Relaxed structures from a DFT study of a kink in the A step (close-packed, with a square microfacet) on the (111) surface of Pt (Fm-3m); unreconstructed, from the vicinal (15 13 23) surface with kinks 12.5 Å apart and terraces 9.1 Å wide

They can include metastable forms, forms that only their symmetry keeps from distorting, and reference structures, such as a clean host or a free molecule. Many lattices were held, and may come from another functional.

A slab (20 Pt atoms), relaxed in PBEsol:
20
Lattice="2.7694 0 0 1.3847 9.08 0 0 0 23.3" pbc="T T F"
Pt 3.462 5.424 6.192
Pt 2.077 7.679 6.644
Pt 2.077 0.846 7.126
Pt 0.692 3.118 7.593
Pt 2.077 5.398 8.47
Pt 3.462 7.76 9.04
Pt 0.692 0.999 9.529
Pt 2.077 3.264 10.124
Pt 3.462 5.591 10.79
Pt 2.077 7.919 11.394
Pt 2.077 1.161 11.906
Pt 0.692 3.489 12.51
Pt 2.077 5.816 13.176
Pt 3.462 8.081 13.771
Pt 0.692 1.32 14.26
Pt 2.077 3.682 14.83
Pt 3.462 5.962 15.707
Pt 2.077 8.234 16.174
Pt 2.077 1.401 16.656
Pt 0.692 3.656 17.108

A slab (4 Pt atoms), relaxed in PBEsol:
4
Lattice="2.7694 0 0 1.3847 2.3984 0 0 0 18.8" pbc="T T F"
Pt 0 0 6.014
Pt 1.385 0.799 8.281
Pt 2.769 1.599 10.519
Pt 0 0 12.786

A slab (5 Pt atoms), relaxed in PBEsol:
5
Lattice="2.7694 0 0 1.3847 2.3984 0 0 0 21" pbc="T T F"
Pt 0 0 5.986
Pt 1.385 0.799 8.262
Pt 2.769 1.599 10.5
Pt 0 0 12.738
Pt 1.385 0.799 15.014

A slab (6 Pt atoms), relaxed in PBEsol:
6
Lattice="2.7694 0 0 1.3847 2.3984 0 0 0 23.3" pbc="T T F"
Pt 0 0 5.999
Pt 1.385 0.799 8.278
Pt 2.769 1.599 10.527
Pt 0 0 12.773
Pt 1.385 0.799 15.022
Pt 2.769 1.599 17.301

A slab (7 Pt atoms), relaxed in PBEsol:
7
Lattice="2.7694 0 0 1.3847 2.3984 0 0 0 25.6" pbc="T T F"
Pt 0 0 6.021
Pt 1.385 0.799 8.298
Pt 2.769 1.599 10.547
Pt 0 0 12.8
Pt 1.385 0.799 15.053
Pt 2.769 1.599 17.302
Pt 0 0 19.579

A slab (8 Pt atoms), relaxed in PBEsol:
8
Lattice="2.7694 0 0 1.3847 2.3984 0 0 0 27.8" pbc="T T F"
Pt 0 0 5.989
Pt 1.385 0.799 8.267
Pt 2.769 1.599 10.516
Pt 0 0 12.77
Pt 1.385 0.799 15.03
Pt 2.769 1.599 17.284
Pt 0 0 19.533
Pt 1.385 0.799 21.811

A slab (9 Pt atoms), relaxed in PBEsol:
9
Lattice="2.7694 0 0 1.3847 2.3984 0 0 0 30.1" pbc="T T F"
Pt 0 0 6.008
Pt 1.385 0.799 8.285
Pt 2.769 1.599 10.534
Pt 0 0 12.788
Pt 1.385 0.799 15.05
Pt 2.769 1.599 17.312
Pt 0 0 19.566
Pt 1.385 0.799 21.815
Pt 2.769 1.599 24.092

A slab (10 Pt atoms), relaxed in PBEsol:
10
Lattice="2.7694 0 0 1.3847 2.3984 0 0 0 32.4" pbc="T T F"
Pt 0 0 6.029
Pt 1.385 0.799 8.306
Pt 2.769 1.599 10.555
Pt 0 0 12.808
Pt 1.385 0.799 15.069
Pt 2.769 1.599 17.331
Pt 0 0 19.592
Pt 1.385 0.799 21.845
Pt 2.769 1.599 24.094
Pt 0 0 26.371

A slab (11 Pt atoms), relaxed in PBEsol:
11
Lattice="2.7694 0 0 1.3847 2.3984 0 0 0 34.6" pbc="T T F"
Pt 0 0 5.996
Pt 1.385 0.799 8.273
Pt 2.769 1.599 10.522
Pt 0 0 12.775
Pt 1.385 0.799 15.037
Pt 2.769 1.599 17.3
Pt 0 0 19.563
Pt 1.385 0.799 21.825
Pt 2.769 1.599 24.078
Pt 0 0 26.327
Pt 1.385 0.799 28.604

A slab (94 Pt atoms), relaxed in PBEsol:
94
Lattice="12.6909 0 0 0.3022 9.18 0 0 0 24" pbc="T T F"
Pt 0.357 4.254 6.232
Pt 10.414 4.73 6.352
Pt 7.747 5.206 6.463
Pt 5.039 5.671 6.572
Pt 2.283 6.13 6.652
Pt 12.237 6.705 6.728
Pt 9.53 7.196 6.857
Pt 6.817 7.659 6.969
Pt 4.072 8.105 7.079
Pt 1.362 8.639 7.17
Pt 11.34 9.155 7.279
Pt 8.314 0.46 7.393
Pt 5.603 0.921 7.505
Pt 2.908 1.393 7.613
Pt 0.177 1.947 7.642
Pt 10.124 2.452 7.782
Pt 7.407 2.939 7.886
Pt 4.727 3.407 7.977
Pt 2.078 3.879 8.206
Pt 11.947 4.419 8.575
Pt 9.202 4.936 8.702
Pt 6.491 5.432 8.811
Pt 3.781 5.934 8.917
Pt 1.063 6.466 9.047
Pt 11.036 6.992 9.184
Pt 8.313 7.501 9.314
Pt 5.588 8.001 9.425
Pt 2.867 8.505 9.534
Pt 12.844 9.029 9.619
Pt 9.819 0.348 9.728
Pt 7.095 0.85 9.843
Pt 4.369 1.357 9.959
Pt 1.642 1.853 10.081
Pt 11.616 2.32 10.24
Pt 8.893 2.826 10.36
Pt 6.179 3.334 10.475
Pt 3.479 3.843 10.6
Pt 0.791 4.349 10.771
Pt 10.74 4.848 10.935
Pt 8.008 5.366 11.078
Pt 5.294 5.883 11.193
Pt 2.588 6.394 11.313
Pt 12.556 6.89 11.456
Pt 9.834 7.392 11.601
Pt 7.108 7.911 11.727
Pt 4.384 8.43 11.842
Pt 1.661 8.938 11.946
Pt 11.333 0.242 12.054
Pt 8.609 0.75 12.158
Pt 5.885 1.269 12.273
Pt 3.16 1.788 12.399
Pt 0.437 2.29 12.544
Pt 10.405 2.786 12.687
Pt 7.699 3.297 12.807
Pt 4.985 3.814 12.922
Pt 2.254 4.332 13.065
Pt 12.203 4.831 13.229
Pt 9.514 5.337 13.4
Pt 6.814 5.846 13.525
Pt 4.1 6.354 13.64
Pt 1.378 6.86 13.76
Pt 11.351 7.327 13.919
Pt 8.624 7.823 14.041
Pt 5.898 8.33 14.157
Pt 3.174 8.832 14.272
Pt 0.149 0.151 14.381
Pt 10.126 0.675 14.466
Pt 7.405 1.179 14.575
Pt 4.68 1.679 14.686
Pt 1.957 2.188 14.816
Pt 11.93 2.714 14.953
Pt 9.212 3.246 15.083
Pt 6.502 3.748 15.189
Pt 3.792 4.244 15.298
Pt 1.046 4.761 15.425
Pt 10.915 5.301 15.794
Pt 8.266 5.774 16.023
Pt 5.586 6.241 16.114
Pt 2.869 6.728 16.218
Pt 12.816 7.233 16.358
Pt 10.085 7.787 16.387
Pt 7.39 8.259 16.495
Pt 4.679 8.72 16.607
Pt 1.653 0.025 16.721
Pt 11.631 0.541 16.83
Pt 8.921 1.075 16.921
Pt 6.176 1.521 17.031
Pt 3.463 1.984 17.143
Pt 0.756 2.475 17.272
Pt 10.71 3.05 17.348
Pt 7.954 3.509 17.428
Pt 5.246 3.974 17.537
Pt 2.579 4.45 17.648
Pt 12.636 4.926 17.768

A slab (15 Pt atoms), relaxed in PBEsol:
15
Lattice="2.7694 0 0 1.3847 9.08 0 0 0 20.4" pbc="T T F"
Pt 1.385 2.332 6.367
Pt 2.769 4.588 6.682
Pt 1.385 6.85 7.053
Pt 1.385 0.002 7.623
Pt 2.769 2.206 8.651
Pt 1.385 4.556 9.045
Pt 2.769 6.881 9.419
Pt 0 0 10.2
Pt 1.385 2.199 10.981
Pt 2.769 4.524 11.355
Pt 1.385 6.874 11.749
Pt 2.769 9.078 12.777
Pt 2.769 2.231 13.347
Pt 1.385 4.492 13.718
Pt 2.769 6.748 14.033

A slab (71 Pt atoms), relaxed in PBEsol:
71
Lattice="12.6909 0 0 0.3022 9.18 0 0 0 21" pbc="T T F"
Pt 6.896 1.021 6.25
Pt 4.272 1.478 6.416
Pt 1.616 1.948 6.543
Pt 11.598 2.419 6.631
Pt 8.827 2.889 6.692
Pt 6.091 3.46 6.752
Pt 3.388 3.942 6.855
Pt 0.674 4.402 6.954
Pt 10.621 4.854 7.058
Pt 7.912 5.394 7.134
Pt 5.195 5.916 7.213
Pt 2.466 6.391 7.304
Pt 12.45 6.857 7.4
Pt 9.757 7.337 7.518
Pt 7.026 7.881 7.57
Pt 4.273 8.368 7.76
Pt 11.277 0.145 7.931
Pt 1.558 8.848 7.87
Pt 8.634 0.618 8.174
Pt 5.788 1.13 8.62
Pt 3.044 1.619 8.789
Pt 0.33 2.121 8.892
Pt 10.314 2.636 8.972
Pt 7.593 3.15 9.085
Pt 4.874 3.674 9.182
Pt 2.144 4.179 9.276
Pt 12.108 4.691 9.369
Pt 9.375 5.202 9.467
Pt 6.649 5.724 9.534
Pt 3.923 6.221 9.623
Pt 1.221 6.727 9.725
Pt 11.196 7.237 9.824
Pt 8.443 7.736 9.967
Pt 5.695 8.18 10.19
Pt 2.996 8.677 10.406
Pt 0 0 10.5
Pt 9.997 0.503 10.594
Pt 7.298 1 10.81
Pt 4.55 1.444 11.033
Pt 1.797 1.943 11.176
Pt 11.772 2.453 11.275
Pt 9.07 2.959 11.377
Pt 6.344 3.456 11.466
Pt 3.619 3.978 11.533
Pt 0.885 4.489 11.631
Pt 10.849 5.001 11.724
Pt 8.119 5.506 11.818
Pt 5.4 6.03 11.915
Pt 2.679 6.544 12.028
Pt 12.663 7.059 12.108
Pt 9.949 7.561 12.211
Pt 7.205 8.05 12.38
Pt 4.359 8.562 12.826
Pt 11.435 0.332 13.13
Pt 1.716 9.036 13.069
Pt 8.72 0.812 13.24
Pt 5.967 1.299 13.43
Pt 3.237 1.843 13.482
Pt 0.544 2.323 13.6
Pt 10.527 2.789 13.696
Pt 7.798 3.264 13.787
Pt 5.081 3.786 13.866
Pt 2.373 4.326 13.942
Pt 12.319 4.778 14.046
Pt 9.605 5.238 14.145
Pt 6.902 5.721 14.248
Pt 4.166 6.291 14.308
Pt 1.395 6.761 14.369
Pt 11.378 7.233 14.457
Pt 8.721 7.702 14.584
Pt 6.097 8.159 14.75
